Relaxed point defects in SrZnSO (P63mc)

Each is one defect in a periodic cell, named by the atoms that it adds and removes. Nearby atoms may have rearranged, and its site needn't be the most stable one. Unless it was free, the lattice is the bulk crystal's, which may come from another functional.

S in place of one Sr atom (O14S15Sr13Zn14, charge -2), loosely relaxed in r2SCAN+rVV10:
56
Lattice="9.7471 -3.3765 0 7.7977 6.753 0 0 0 11.4952" pbc="T T T"
Zn 9.753 -3.331 0
Zn 7.818 0.001 0.007
Zn 11.664 -0.012 0.056
S 7.711 -2.296 0.605
S 1.987 1.1 0.794
S 5.861 1.144 0.808
S 13.637 1.123 0.84
S 9.728 1.161 0.793
S 7.779 4.544 0.833
S 11.677 4.503 0.803
Sr 5.923 -1.188 2.982
Sr 3.948 2.243 3.106
Sr 11.597 2.157 3.072
Sr 7.808 2.316 3.052
Sr 15.528 2.358 3.066
Sr 9.775 5.703 3.077
S 8.927 -1.819 3.685
O 3.955 -0.049 3.848
O 13.508 3.327 3.846
O 11.94 0.067 3.939
O 7.428 0.282 3.935
O 5.877 3.489 3.851
O 9.743 3.469 3.878
O 0.04 0.029 4.034
Zn 8.009 -0.558 5.494
Zn 11.656 -0.078 5.74
Zn 4.047 -0.007 5.73
Zn 5.943 3.373 5.735
Zn 13.587 3.355 5.726
Zn 9.717 3.383 5.768
Zn 0.062 0.042 5.977
S 5.914 -1.192 6.618
S 3.976 2.227 6.598
S 11.665 2.242 6.617
S 7.834 2.328 6.647
S 15.597 2.295 6.587
S 9.828 5.665 6.607
S 9.864 -1.13 6.858
Sr 5.91 1.144 8.755
Sr 13.637 1.089 8.752
Sr 7.795 4.511 8.792
Sr 11.697 4.504 8.772
Sr 7.784 -2.253 8.909
Sr 2.012 1.127 8.91
Sr 9.768 1.157 8.859
O 13.586 3.31 9.532
O 0.037 -0.003 9.595
O 3.996 -0.012 9.58
O 7.818 0.029 9.603
O 5.847 3.392 9.602
O 9.74 3.432 9.598
O 11.721 0.013 9.653
Zn 13.577 3.336 11.423
Zn 3.929 0.014 11.471
Zn 5.834 3.396 11.488
Zn 9.725 3.385 11.484

S in place of one Sr atom (O14S15Sr13Zn14, charge -4), loosely relaxed in r2SCAN+rVV10:
56
Lattice="9.7471 -3.3765 0 7.7977 6.753 0 0 0 11.4952" pbc="T T T"
Zn 9.811 -3.211 0.045
Zn 11.687 0.041 0.047
Zn 7.835 0.108 0.005
Zn 5.849 3.401 0.018
S 7.775 -2.175 0.734
S 2.052 1.174 0.798
S 9.764 1.234 0.818
S 13.674 1.188 0.786
S 7.827 4.583 0.768
S 11.748 4.599 0.781
S 5.893 1.184 0.878
Sr 15.617 2.154 3.015
Sr 11.857 2.33 2.993
Sr 9.762 5.553 3.132
Sr 6.156 -1.019 3.239
Sr 7.831 2.513 3.214
Sr 3.497 2.174 3.373
S 9.745 -2.536 3.647
O 5.532 3.232 3.719
O 11.54 0.267 3.775
O 3.993 -0.155 3.91
O 10.008 3.337 3.855
O 13.79 3.452 3.891
O 7.996 0.286 4.103
Zn 9.881 -0.363 4.265
O 7.689 4.679 4.389
Zn 6.02 3.566 5.541
Zn 7.771 6.287 5.495
Zn 9.824 3.462 5.732
Zn 3.984 0.074 5.802
Zn 13.625 3.404 5.779
Zn 7.841 0.161 6.022
S 5.908 -1.058 6.63
S 4.069 2.259 6.585
S 15.556 2.333 6.708
S 7.848 2.433 6.689
S 11.731 2.462 6.7
S 9.804 5.722 6.65
S 9.697 -0.936 6.788
Sr 13.636 1.167 8.71
Sr 1.983 1.263 8.681
Sr 7.856 -2.142 8.831
Sr 5.885 1.247 8.761
Sr 9.809 1.231 8.8
Sr 11.73 4.598 8.804
Sr 7.812 4.629 8.855
O 13.668 3.419 9.545
O 9.822 -3.251 9.636
O 3.95 0.121 9.559
O 7.819 0.13 9.607
O 11.73 0.078 9.646
O 5.859 3.469 9.624
O 9.769 3.509 9.6
Zn 13.689 3.439 11.431
Zn 3.95 0.122 11.451
Zn 9.793 3.43 11.486

S in place of one Sr atom (O14S15Sr13Zn14, charge -1, atomic moments summing to 0.7 μB), relaxed in r2SCAN+rVV10:
56
Lattice="9.7471 -3.3765 0 7.7977 6.753 0 0 0 11.4952" pbc="T T T"
Zn 5.861 3.38 0.003
Zn 11.681 -0.027 0.056
S 7.738 -2.295 0.659
S 1.968 1.091 0.805
S 5.87 1.113 0.818
S 9.738 1.15 0.773
S 13.652 1.117 0.825
S 11.689 4.499 0.824
S 7.789 4.528 0.857
Sr 3.895 2.238 3.041
Sr 7.838 2.232 3.037
Sr 11.61 2.164 3.045
Sr 5.954 -1.2 3.062
Sr 15.541 2.296 3.101
Sr 9.786 5.692 3.073
S 8.95 -1.714 3.587
O 3.984 -0.036 3.849
O 13.533 3.322 3.848
O 5.891 3.381 3.831
O 9.787 -3.27 3.943
O 7.84 0.039 3.926
O 11.94 0.085 3.933
O 9.719 3.439 3.853
Zn 11.646 -0.06 5.732
Zn 3.974 0.018 5.735
Zn 5.846 3.338 5.715
Zn 13.586 3.348 5.729
Zn 9.759 3.379 5.738
Zn 7.88 -0.01 5.818
Zn 9.77 -3.32 5.894
S 15.599 2.262 6.54
S 5.888 -1.148 6.587
S 3.94 2.228 6.624
S 7.817 2.257 6.594
S 11.664 2.259 6.632
S 9.767 5.66 6.562
S 9.783 -1.115 6.742
Sr 5.876 1.131 8.826
Sr 13.647 1.098 8.8
Sr 7.796 4.509 8.791
Sr 11.691 4.509 8.788
Sr 7.782 -2.265 8.893
Sr 1.981 1.128 8.887
Sr 9.773 1.148 8.899
O 3.947 -0.012 9.595
O 7.812 0.007 9.592
O 11.723 0 9.649
O 13.594 3.336 9.557
O 5.867 3.386 9.608
O 9.736 3.432 9.599
O 7.818 6.736 9.59
Zn 9.751 -3.348 11.491
Zn 3.895 -0.002 11.488
Zn 7.827 -0.017 11.493
Zn 9.729 3.39 11.491
Zn 13.598 3.351 11.451

S in place of one Sr atom (O14S15Sr13Zn14, charge -3, atomic moments summing to 0.8 μB), loosely relaxed in r2SCAN+rVV10:
56
Lattice="9.7471 -3.3765 0 7.7977 6.753 0 0 0 11.4952" pbc="T T T"
Zn 11.655 0.048 0.047
Zn 7.852 0.115 -0.001
Zn 5.848 3.394 0.005
Zn 9.793 -3.244 0.05
S 7.774 -2.174 0.735
S 2.06 1.161 0.745
S 13.662 1.16 0.809
S 7.826 4.551 0.766
S 11.759 4.564 0.779
S 5.905 1.189 0.909
S 9.752 1.225 0.865
Sr 15.561 2.205 2.982
Sr 11.81 2.309 3.038
Sr 9.891 5.596 3.005
Sr 6.156 -1.021 3.191
Sr 3.601 2.208 3.275
Sr 7.821 2.528 3.275
S 9.816 -2.572 3.586
O 11.548 0.184 3.751
O 5.61 3.332 3.842
O 4.045 -0.086 3.899
O 9.958 3.385 3.888
O 13.75 3.467 3.883
O 8.021 0.247 4.078
O 7.827 5.097 4.203
Zn 9.875 -0.356 4.251
Zn 7.8 6.505 5.625
Zn 5.746 3.46 5.729
Zn 3.977 0.061 5.792
Zn 13.64 3.406 5.773
Zn 9.884 3.498 5.773
Zn 7.813 0.128 6.002
S 5.897 -1.07 6.626
S 3.957 2.246 6.618
S 7.817 2.443 6.592
S 9.679 -1.039 6.73
S 15.573 2.303 6.669
S 11.743 2.418 6.661
S 9.807 5.73 6.668
Sr 9.808 1.21 8.749
Sr 13.62 1.154 8.744
Sr 1.987 1.237 8.782
Sr 5.885 1.222 8.774
Sr 11.734 4.572 8.832
Sr 7.832 -2.164 8.869
Sr 7.807 4.601 8.874
O 9.798 -3.28 9.64
O 3.975 0.09 9.574
O 7.837 0.126 9.598
O 11.698 0.084 9.647
O 5.844 3.446 9.612
O 13.666 3.392 9.565
O 9.766 3.463 9.587
Zn 3.988 0.096 11.463
Zn 9.795 3.39 11.473
Zn 13.695 3.42 11.451

S in place of one Zn atom (O14S15Sr14Zn13, charge +4), loosely relaxed in r2SCAN+rVV10:
56
Lattice="9.7471 -3.3765 0 7.7977 6.753 0 0 0 11.4952" pbc="T T T"
S 0.016 0 0.039
S 8.106 -2.441 0.654
S 1.656 0.974 0.657
S 7.834 4.83 0.662
S 13.556 1.036 0.938
S 5.838 1.122 0.945
S 9.701 1.263 0.928
S 11.821 4.46 0.935
Sr 9.743 -1.119 3.159
Sr 15.597 2.241 3.161
Sr 11.696 2.251 3.246
Sr 9.757 5.63 3.166
Sr 5.814 -1.118 3.268
Sr 7.807 2.215 3.269
Sr 3.925 2.276 3.268
O 0.001 0.001 3.842
O 3.864 0.013 3.904
O 7.806 -0.041 3.902
O 11.673 -0.027 3.879
O 5.878 3.401 3.903
O 9.736 3.409 3.883
O 13.682 3.366 3.879
Zn 0.001 0 5.727
Zn 7.821 -0.053 5.789
Zn 3.849 0.007 5.79
Zn 11.655 -0.014 5.765
Zn 13.679 3.344 5.765
Zn 5.883 3.415 5.789
Zn 9.758 3.417 5.768
S 11.698 2.253 6.536
S 9.75 -1.167 6.643
S 5.843 -1.139 6.562
S 3.892 2.269 6.562
S 7.817 2.251 6.563
S 15.634 2.275 6.64
S 9.711 5.653 6.639
Sr 5.85 1.126 8.617
Sr 9.754 1.137 8.665
Sr 13.639 1.13 8.657
Sr 11.698 4.491 8.659
Sr 7.709 -2.182 8.776
Sr 2.061 1.177 8.774
Sr 7.784 4.387 8.768
O 3.95 -0.016 9.585
O 7.784 0.048 9.587
O 11.689 0.023 9.599
O 5.812 3.341 9.586
O 9.766 3.382 9.591
O 13.638 3.359 9.593
O 7.813 6.746 10.032
Zn 4.324 -0.281 11.365
Zn 11.571 0.335 11.412
Zn 7.811 0.513 11.365
Zn 5.395 3.142 11.364
Zn 13.416 3.105 11.403
Zn 10.041 3.359 11.416

S in place of one Zn atom (O14S15Sr14Zn13, charge +2), loosely relaxed in r2SCAN+rVV10:
56
Lattice="9.7471 -3.3765 0 7.7977 6.753 0 0 0 11.4952" pbc="T T T"
S 9.751 -3.357 0.173
S 7.708 -2.177 0.748
S 2.05 1.143 0.741
S 7.813 4.426 0.736
S 9.748 1.13 0.844
S 5.818 1.132 0.854
S 13.637 1.119 0.858
S 11.712 4.492 0.854
Sr 5.833 -1.113 3.141
Sr 9.743 -1.103 3.098
Sr 7.796 2.231 3.132
Sr 11.696 2.249 3.126
Sr 15.577 2.243 3.089
Sr 9.767 5.614 3.099
Sr 3.918 2.259 3.154
O -0.001 0 3.81
O 3.882 -0.002 3.89
O 7.803 -0.009 3.888
O 11.687 -0.015 3.863
O 5.863 3.394 3.885
O 9.736 3.382 3.862
O 13.66 3.377 3.863
Zn 11.686 -0.004 5.746
Zn 9.745 3.378 5.745
Zn 13.654 3.369 5.745
Zn 7.796 6.752 5.703
Zn 3.885 -0.006 5.773
Zn 7.808 -0.009 5.772
Zn 5.865 3.392 5.769
S 9.749 -1.155 6.616
S 5.852 -1.132 6.583
S 3.895 2.26 6.578
S 7.807 2.258 6.593
S 11.696 2.251 6.56
S 15.623 2.272 6.618
S 9.717 5.639 6.611
Sr 11.698 4.482 8.749
Sr 7.724 -2.199 8.807
Sr 5.846 1.134 8.765
Sr 9.759 1.127 8.77
Sr 13.637 1.133 8.761
Sr 2.028 1.165 8.786
Sr 7.8 4.424 8.808
O 3.903 -0.021 9.554
O 7.798 0.019 9.577
O 11.7 -0.008 9.583
O 5.84 3.387 9.574
O 9.753 3.376 9.578
O 13.649 3.373 9.583
O 9.753 -3.36 10.141
Zn 4.013 -0.084 11.423
Zn 5.729 3.318 11.444
Zn 9.862 3.324 11.45
Zn 7.787 0.136 11.45
Zn 11.697 0.104 11.455
Zn 13.549 3.311 11.456

S in place of one Zn atom (O14S15Sr14Zn13, charge +3, atomic moments summing to 0.7 μB), loosely relaxed in r2SCAN+rVV10:
56
Lattice="9.7471 -3.3765 0 7.7977 6.753 0 0 0 11.4952" pbc="T T T"
S 9.702 -3.202 0.086
S 8.014 -2.196 0.676
S 1.656 1.139 0.672
S 7.794 4.298 0.821
S 13.62 1.04 0.865
S 5.848 1.086 0.896
S 9.741 1.179 0.906
S 11.752 4.455 0.892
Sr 15.61 2.209 3.088
Sr 9.724 5.591 3.089
Sr 5.802 -1.115 3.233
Sr 9.738 -1.103 3.212
Sr 7.808 2.241 3.221
Sr 11.715 2.244 3.19
Sr 3.927 2.26 3.191
O 7.79 6.74 3.825
O 3.825 -0.002 3.874
O 7.781 -0.015 3.906
O 11.705 -0.023 3.877
O 5.853 3.385 3.907
O 9.763 3.391 3.892
O 13.704 3.36 3.85
Zn 13.689 3.348 5.737
Zn 7.795 6.743 5.714
Zn 3.833 0.004 5.762
Zn 7.81 -0.002 5.792
Zn 11.704 -0.007 5.764
Zn 5.872 3.403 5.789
Zn 9.764 3.408 5.773
S 5.828 -1.128 6.547
S 11.716 2.254 6.544
S 9.755 -1.153 6.604
S 3.901 2.255 6.576
S 7.814 2.27 6.584
S 15.633 2.273 6.636
S 9.707 5.653 6.641
Sr 7.696 -2.173 8.731
Sr 5.852 1.143 8.69
Sr 9.752 1.149 8.697
Sr 13.659 1.124 8.725
Sr 11.694 4.48 8.691
Sr 2.039 1.176 8.769
Sr 7.798 4.436 8.836
O 3.915 -0.021 9.58
O 7.796 0.036 9.571
O 11.689 0.017 9.572
O 5.84 3.359 9.578
O 9.773 3.381 9.586
O 13.655 3.378 9.602
O 9.707 -3.259 10.056
Zn 4.293 -0.262 11.366
Zn 11.615 0.237 11.416
Zn 7.846 0.296 11.412
Zn 13.4 3.144 11.419
Zn 5.777 3.292 11.446
Zn 9.809 3.358 11.457

S in place of one Zn atom (O14S15Sr14Zn13, charge +1, atomic moments summing to 0.7 μB), loosely relaxed in r2SCAN+rVV10:
56
Lattice="9.7471 -3.3765 0 7.7977 6.753 0 0 0 11.4952" pbc="T T T"
S 10.1 -3.054 0.046
Zn 7.713 0.026 0.015
S 2.135 1.179 0.634
S 9.736 1.049 0.833
S 13.619 1.11 0.835
S 7.76 4.259 0.843
S 11.616 4.458 0.83
S 7.516 -2.145 0.876
S 5.763 1.12 0.874
Sr 15.603 2.259 2.976
Sr 9.71 5.581 3.033
Sr 9.683 -1.123 3.066
Sr 7.785 2.24 3.128
Sr 11.695 2.23 3.102
Sr 5.802 -1.141 3.156
Sr 3.92 2.272 3.185
O 11.647 -0.035 3.846
O 17.54 3.375 3.815
O 3.821 -0.011 3.857
O 7.772 -0.008 3.901
O 13.667 3.33 3.871
O 5.864 3.429 3.897
O 9.749 3.369 3.877
Zn 3.879 -0.029 5.739
Zn 11.654 -0.002 5.731
Zn 13.679 3.341 5.75
Zn 7.798 6.749 5.702
Zn 7.773 0.012 5.78
Zn 5.898 3.439 5.778
Zn 9.748 3.373 5.758
S 3.917 2.274 6.525
S 5.839 -1.145 6.595
S 9.725 -1.145 6.61
S 11.697 2.237 6.569
S 7.809 2.273 6.626
S 9.72 5.629 6.616
S 15.645 2.287 6.669
Sr 2.11 1.195 8.679
Sr 5.858 1.136 8.771
Sr 9.734 1.11 8.799
Sr 13.656 1.148 8.782
Sr 11.684 4.448 8.77
Sr 7.765 -2.22 8.91
Sr 7.803 4.489 8.941
O 3.925 -0.044 9.538
O 11.707 -0.002 9.547
O 7.773 0.016 9.615
O 9.74 3.343 9.595
O 5.831 3.374 9.59
O 13.639 3.375 9.598
O 0.235 0.161 9.981
Zn 4.091 -0.168 11.403
Zn 11.698 0.177 11.417
Zn 5.8 3.32 11.484
Zn 9.7 3.29 11.489
Zn 13.552 3.362 11.489

Sr in place of one O atom (O13S14Sr15Zn14, charge +2), loosely relaxed in r2SCAN+rVV10:
56
Lattice="9.7471 -3.3765 0 7.7977 6.753 0 0 0 11.4952" pbc="T T T"
S 7.796 -2.279 0.78
S 1.931 1.14 0.777
S 5.847 1.124 0.781
S 7.824 4.508 0.776
S 9.731 1.103 0.855
S 13.669 1.122 0.853
S 11.689 4.521 0.853
Sr 17.538 3.377 2.336
Sr 11.693 2.245 2.865
Sr 5.928 -1.07 2.998
Sr 3.908 2.155 3
Sr 7.711 2.29 2.999
Sr 9.849 -0.539 3.531
Sr 15.026 2.049 3.527
Sr 10.202 5.24 3.524
O 4.043 0.013 3.919
O 7.71 0.119 3.925
O 5.791 3.247 3.921
O 12.008 0.189 3.956
O 9.758 3.008 3.96
O 13.313 3.554 3.955
Zn 7.797 6.75 5.416
Zn 7.706 0.037 5.823
Zn 3.972 0.056 5.817
Zn 5.863 3.289 5.819
Zn 11.878 0.104 5.856
Zn 9.749 3.169 5.859
Zn 13.461 3.481 5.855
S 9.784 -1.042 6.482
S 15.503 2.253 6.476
S 9.796 5.555 6.477
S 5.833 -1.082 6.675
S 3.944 2.244 6.671
S 7.768 2.226 6.674
S 11.697 2.251 6.761
Sr 7.759 -2.242 8.668
Sr 1.975 1.156 8.662
Sr 7.811 4.467 8.669
Sr 9.751 1.097 8.85
Sr 11.67 4.513 8.846
Sr 5.847 1.127 8.92
Sr 13.668 1.145 8.85
O 0.001 0.001 9.301
O 7.811 -0.055 9.604
O 3.842 0.014 9.601
O 11.719 -0.021 9.605
O 5.89 3.418 9.602
O 9.72 3.368 9.603
O 13.653 3.407 9.605
Zn 0.003 0.003 11.102
Zn 3.89 -0.016 11.464
Zn 7.816 0 11.467
Zn 11.7 0.04 11.467
Zn 5.837 3.393 11.465
Zn 9.785 3.355 11.464
Zn 13.611 3.359 11.466

Sr in place of one O atom (O13S14Sr15Zn14, charge +3, atomic moments summing to 0.4 μB), loosely relaxed in r2SCAN+rVV10:
56
Lattice="9.7471 -3.3765 0 7.7977 6.753 0 0 0 11.4952" pbc="T T T"
S 5.844 1.122 0.738
S 9.689 1.092 0.742
S 13.69 1.086 0.743
S 11.698 4.563 0.737
S 7.854 4.556 0.842
S 7.832 -2.333 0.86
S 1.849 1.128 0.889
Sr 11.682 2.253 2.485
Sr 7.764 6.706 2.632
Sr 5.966 -1.032 2.915
Sr 3.933 2.107 2.919
Sr 7.664 2.291 2.916
Sr 9.962 -0.088 3.604
Sr 14.524 1.884 3.635
Sr 10.576 4.922 3.619
O 4.056 0.038 3.917
O 7.71 0.096 3.918
O 12.336 0.451 3.933
O 9.815 2.606 3.934
O 5.82 3.249 3.917
O 12.918 3.717 3.934
Zn 0.003 0 5.761
Zn 7.665 -0.005 5.807
Zn 3.974 0.139 5.803
Zn 12.095 0.212 5.822
Zn 9.722 2.931 5.821
Zn 5.932 3.259 5.806
Zn 13.255 3.645 5.821
S 9.849 -1.058 6.397
S 15.488 2.317 6.386
S 9.764 5.523 6.396
S 5.797 -1.035 6.718
S 7.764 2.17 6.715
S 3.997 2.275 6.711
S 11.698 2.26 6.83
Sr 1.957 1.156 8.642
Sr 7.771 -2.258 8.653
Sr 7.822 4.484 8.656
Sr 9.735 1.089 8.9
Sr 13.678 1.131 8.905
Sr 11.678 4.535 8.905
Sr 5.846 1.128 8.966
O 0.005 0.004 9.363
O 7.795 -0.101 9.597
O 11.713 -0.051 9.586
O 3.805 0.058 9.602
O 5.936 3.429 9.597
O 9.705 3.379 9.575
O 13.679 3.414 9.584
Zn 0.002 0.001 11.185
Zn 11.674 -0.055 11.442
Zn 9.725 3.403 11.431
Zn 13.688 3.381 11.44
Zn 7.786 -0.09 11.458
Zn 3.814 0.064 11.463
Zn 5.927 3.412 11.458

Sr in place of one O atom (O13S14Sr15Zn14, charge +1, atomic moments summing to 0.3 μB), relaxed in r2SCAN+rVV10:
56
Lattice="9.7471 -3.3765 0 7.7977 6.753 0 0 0 11.4952" pbc="T T T"
S 9.705 1.208 0.733
S 7.731 -2.208 0.785
S 1.928 1.133 0.789
S 13.617 1.096 0.786
S 7.739 4.492 0.786
S 11.739 4.485 0.772
S 5.834 1.132 0.905
Sr 9.559 -0.861 2.689
Sr 9.796 5.391 2.751
Sr 15.487 2.265 2.864
Sr 3.856 2.234 2.955
Sr 5.746 -1.094 3.142
Sr 11.748 2.121 3.055
Sr 7.726 2.366 3.166
O 7.734 0.059 3.79
O 9.876 3.269 3.785
O 5.652 3.432 3.826
O 13.627 3.376 3.786
O 11.555 -0.222 3.945
O 3.612 0.012 3.952
Sr 1.419 0.877 5.022
Zn 7.625 5.177 5.092
Zn 7.876 0.067 5.682
Zn 5.618 3.35 5.726
Zn 13.717 3.347 5.679
Zn 9.788 3.447 5.678
Zn 4.046 -0.176 5.833
Zn 11.601 0.266 5.828
S 5.969 -1.148 6.504
S 7.738 2.348 6.455
S 3.774 2.189 6.572
S 15.509 2.186 6.622
S 11.736 2.372 6.581
S 9.716 -0.861 6.744
S 9.95 5.531 6.805
Sr 5.847 1.144 8.687
Sr 7.824 -2.228 8.76
Sr 13.642 1.105 8.801
Sr 7.773 4.533 8.79
Sr 1.945 1.129 8.906
Sr 9.714 1.203 8.861
Sr 11.754 4.518 8.906
O 9.721 -3.367 9.608
O 3.957 0.046 9.607
O 7.747 0.034 9.561
O 11.663 0.036 9.579
O 5.844 3.339 9.574
O 13.712 3.344 9.568
O 9.738 3.464 9.584
Zn 11.656 0.029 11.446
Zn 7.699 0.051 11.425
Zn 5.817 3.315 11.443
Zn 13.667 3.346 11.436
Zn 9.72 3.444 11.448
Zn 3.943 0.031 11.475
Zn 17.487 3.389 11.48

Sr in place of one O atom (O13S14Sr15Zn14, charge -3, atomic moments summing to 0.3 μB), loosely relaxed in r2SCAN+rVV10:
56
Lattice="9.7471 -3.3765 0 7.7977 6.753 0 0 0 11.4952" pbc="T T T"
Zn 4.013 -0.012 0.035
Zn 5.825 3.367 0.013
S 2.144 1.218 0.688
S 9.776 1.124 0.76
S 11.599 4.576 0.836
S 13.641 1.107 0.879
S 5.85 1.232 0.865
S 7.889 4.226 0.861
S 7.278 -1.787 1.115
Sr 9.549 -3.223 1.663
Sr 11.722 2.329 2.8
Sr 3.712 2.116 3.04
Sr 7.672 2.503 3.206
Sr 10.024 5.38 3.347
Sr 9.789 -0.469 3.388
Sr 5.959 -1.064 3.462
Sr 15.08 2.021 3.481
O 3.982 0.026 4.02
O 11.941 0.291 4.007
O 9.849 3.085 3.951
O 5.574 3.154 4.014
O 7.748 0.316 4.051
O 13.288 3.454 4.077
Zn 9.623 -3.307 4.5
Zn 9.859 3.273 5.823
Zn 3.934 0.039 5.903
Zn 7.887 -0.024 5.905
Zn 11.813 0.072 5.883
Zn 5.763 3.3 5.881
Zn 13.503 3.392 5.951
S 9.852 -1.027 6.625
S 7.791 2.223 6.611
S 15.42 2.185 6.575
S 9.946 5.521 6.568
S 5.905 -1.085 6.703
S 3.889 2.216 6.808
S 11.692 2.23 6.849
Sr 7.942 4.452 8.378
Sr 7.891 -2.277 8.667
Sr 1.975 1.09 8.929
Sr 9.791 1.095 8.882
Sr 5.928 1.173 8.905
Sr 13.724 1.177 8.904
Sr 11.724 4.546 8.936
O 7.873 6.555 9.405
O 9.734 3.373 9.525
O 7.838 -0.056 9.599
O 11.765 0.015 9.602
O 3.999 0.055 9.628
O 6.038 3.483 9.593
O 13.675 3.467 9.556
Zn 6.785 5.698 10.707
Zn 14.443 3.178 11.296
Zn 9.805 3.424 11.412
Zn 11.745 0.033 11.492
Zn 7.762 0.104 11.484

Sr in place of one S atom (O14S13Sr15Zn14, charge +2), relaxed in r2SCAN+rVV10:
56
Lattice="9.7471 -3.3765 0 7.7977 6.753 0 0 0 11.4952" pbc="T T T"
Zn 5.818 3.342 0.046
Zn 13.603 3.423 0.004
Zn 3.986 0.001 0.056
S 1.905 1.143 0.779
S 13.58 1.153 0.819
S 7.726 -2.223 0.861
S 5.863 1.124 0.944
S 9.675 1.195 0.863
S 7.736 4.514 0.866
S 11.676 4.52 0.868
Sr 9.618 -1.051 2.757
Sr 3.883 2.283 2.898
Sr 9.723 5.632 2.921
Sr 11.597 2.293 3.005
Sr 15.504 2.316 3.01
Sr 5.803 -1.058 3.234
Sr 7.729 2.251 3.239
O 7.872 -0.047 3.927
O 3.713 0.126 3.91
O 13.55 3.361 3.871
O 5.707 3.462 3.889
O 9.71 3.463 3.872
O 9.774 -3.334 4.04
O 11.671 -0.062 4.008
Sr 10.943 -1.812 5.545
Zn 12.523 0.634 5.565
Zn 7.624 5.742 5.622
Zn 3.952 -0.065 5.762
Zn 5.791 3.315 5.772
Zn 9.719 3.361 5.75
Zn 13.61 3.545 5.75
Zn 8.25 -0.223 5.851
S 5.815 -1.057 6.578
S 7.752 2.361 6.551
S 15.401 2.2 6.655
S 3.825 2.274 6.702
S 11.698 2.384 6.65
S 9.699 5.656 6.689
Sr 7.76 -2.191 8.77
Sr 5.869 1.139 8.795
Sr 9.675 1.165 8.761
Sr 7.733 4.494 8.906
Sr 11.697 4.531 8.887
Sr 13.602 1.139 8.984
Sr 1.969 1.102 9.146
O 7.783 0.026 9.625
O 11.589 0.035 9.608
O 9.724 3.404 9.612
O 13.651 3.42 9.623
O 17.465 3.4 9.604
O 3.971 0.014 9.673
O 5.802 3.343 9.666
Zn 7.753 0.035 11.49
Zn 11.59 0.087 11.49
Zn 9.707 3.435 11.487
Zn 17.417 3.359 11.484

Sr in place of one S atom (O14S13Sr15Zn14, charge +4), loosely relaxed in r2SCAN+rVV10:
56
Lattice="9.7471 -3.3765 0 7.7977 6.753 0 0 0 11.4952" pbc="T T T"
Zn 4.023 -0.054 0.056
Zn 13.524 3.296 0.056
Zn 5.844 3.388 0.057
Zn 9.718 3.526 0.059
S 7.743 -2.279 0.757
S 1.997 1.094 0.759
S 9.744 1.186 0.759
S 5.899 1.122 0.901
S 13.609 1.085 0.906
S 11.692 4.502 0.929
S 7.77 4.558 0.908
Sr 9.75 -1.125 2.496
Sr 5.894 -1.192 3.028
Sr 3.901 2.224 3.027
Sr 11.616 2.249 3.033
Sr 7.817 2.268 3.033
Sr 15.571 2.265 3.028
Sr 9.792 5.697 3.035
O 3.991 -0.004 3.851
O 13.597 3.311 3.852
O 5.842 3.382 3.902
O 9.708 3.451 3.854
O 9.742 -3.111 4.077
O 8.049 -0.134 4.085
O 11.465 -0.148 4.078
Sr 9.757 -1.146 5.541
Zn 7.109 0.413 5.629
Zn 12.407 0.4 5.624
Zn 7.797 5.926 5.623
Zn 3.881 -0.026 5.717
Zn 9.791 3.355 5.719
Zn 13.637 3.436 5.715
Zn 5.836 3.392 5.782
S 5.835 -1.127 6.643
S 3.911 2.212 6.643
S 7.814 2.301 6.634
S 11.701 2.274 6.635
S 15.552 2.279 6.639
S 9.778 5.616 6.631
Sr 13.641 1.077 8.901
Sr 5.893 1.155 8.904
Sr 7.753 4.538 8.903
Sr 11.693 4.505 8.89
Sr 7.671 -2.302 9.056
Sr 2.06 1.05 9.055
Sr 9.759 1.265 9.055
O 9.733 -3.322 9.569
O 7.845 -0.007 9.57
O 11.661 -0.032 9.571
O 4.023 -0.039 9.675
O 13.546 3.291 9.675
O 5.847 3.384 9.679
O 9.717 3.509 9.678
Zn 7.765 0.026 11.455
Zn 11.733 0.016 11.455
Zn 7.789 6.726 11.453

Sr in place of one S atom (O14S13Sr15Zn14, charge -2), loosely relaxed in r2SCAN+rVV10:
56
Lattice="9.7471 -3.3765 0 7.7977 6.753 0 0 0 11.4952" pbc="T T T"
Zn 7.813 0.082 -0.001
Zn 4.605 -0.276 0.112
S 13.587 1.046 0.684
S 7.726 4.573 0.725
S 7.68 -2.209 0.781
S 9.729 1.246 0.778
S 1.89 1.139 0.9
S 11.698 4.447 0.859
S 5.994 1.207 1.085
Sr 9.692 -1.13 2.914
Sr 15.445 2.141 2.908
Sr 11.661 2.443 2.998
Sr 9.627 5.713 3.125
Sr 3.799 2.254 3.18
Sr 5.928 -1.06 3.424
Sr 7.821 2.218 3.441
O 11.636 0.203 3.474
O 17.297 3.311 3.616
O 3.824 -0.009 3.888
O 5.767 3.348 3.875
O 13.655 3.367 3.851
O 9.754 3.51 3.918
O 7.937 -0.031 4.042
Zn 10.997 0.218 5.293
Zn 9.068 -2.891 5.422
Zn 3.834 -0.043 5.804
Zn 5.747 3.42 5.781
Zn 13.567 3.368 5.761
Zn 9.733 3.548 5.83
Zn 8.634 -0.42 5.96
S 5.719 -1.182 6.531
S 11.635 2.315 6.546
S 3.88 2.173 6.633
S 15.391 2.193 6.631
S 7.77 2.525 6.573
S 9.736 5.736 6.744
Sr 10.855 -1.695 7.334
Sr 6.01 1.102 8.471
Sr 7.674 -2.173 8.702
Sr 13.58 1.011 8.73
Sr 9.661 1.248 8.719
Sr 11.749 4.433 8.659
Sr 7.702 4.61 8.732
O 9.797 -3.178 9.513
O 11.562 -0.225 9.486
O 5.819 3.274 9.534
O 13.623 3.264 9.54
O 9.704 3.527 9.535
O 7.814 0.057 9.631
Sr 2.379 0.796 9.714
O 4.435 -0.209 9.75
Zn 9.603 -3.271 11.437
Zn 11.55 0.015 11.425
Zn 5.848 3.323 11.41
Zn 13.614 3.306 11.418
Zn 9.673 3.486 11.414
